Relaxed point defects in Sr11BaFe8O24 (Cm)

Each is one defect in a periodic cell, named by the atoms that it adds and removes. Nearby atoms may have rearranged, and its site needn't be the most stable one. Unless it was free, the lattice is the bulk crystal's, which may come from another functional.

One interstitial O atom (BaFe8O25Sr11, net moment 1 μB), relaxed in r2SCAN+U with the lattice free:
45
Lattice="2.7568 0.0085 -10.0928 -2.7753 -5.5243 -10.0934 -2.744 5.5099 -10.094" pbc="T T T"
Ba -2.747 -0.004 -26.554
O -2.759 -0.003 -23.952
O -1.388 -1.368 -22.068
Fe -2.755 -0.003 -22.098
O -1.295 1.456 -22.034
O -2.757 -0.004 -20.298
Sr -2.762 -2.677 -20.189
Sr -5.427 -0.014 -20.179
Sr -0.08 0.007 -20.195
Sr -2.741 2.671 -20.19
O -1.375 -4.106 -18.494
O -1.374 4.134 -18.528
O -4.154 -1.433 -18.388
O -1.322 -1.425 -18.4
O -4.168 1.439 -18.392
O -1.336 1.41 -18.4
Fe -2.737 -0.003 -18.234
Fe 0.002 -2.736 -18.105
Fe 0.018 2.744 -18.103
Sr -2.758 -2.741 -16.559
Sr -2.743 2.734 -16.558
Sr -0.019 0.004 -16.515
O -2.699 0.001 -16.263
O 0.011 -2.69 -16.2
O 0.018 2.698 -16.201
O -2.757 -2.764 -14.103
O -2.742 2.758 -14.091
O 0.006 0.003 -14.009
Sr -2.739 0.002 -13.76
Sr 0.004 -2.739 -13.73
Sr 0.008 2.747 -13.731
Fe -2.76 -2.762 -12.219
Fe -2.744 2.755 -12.196
Fe 0.005 0.004 -12.121
O -1.377 -4.149 -11.969
O -1.44 4.063 -11.934
O -1.39 -1.394 -11.781
O 1.395 -1.384 -11.782
O -1.382 1.393 -11.789
O 1.404 1.4 -11.775
O -1.366 1.373 -8.465
O -1.396 -1.395 -8.433
Fe -0.015 0.002 -8.062
O -0.064 0 -6.162
Sr -0.009 -0.002 -3.654
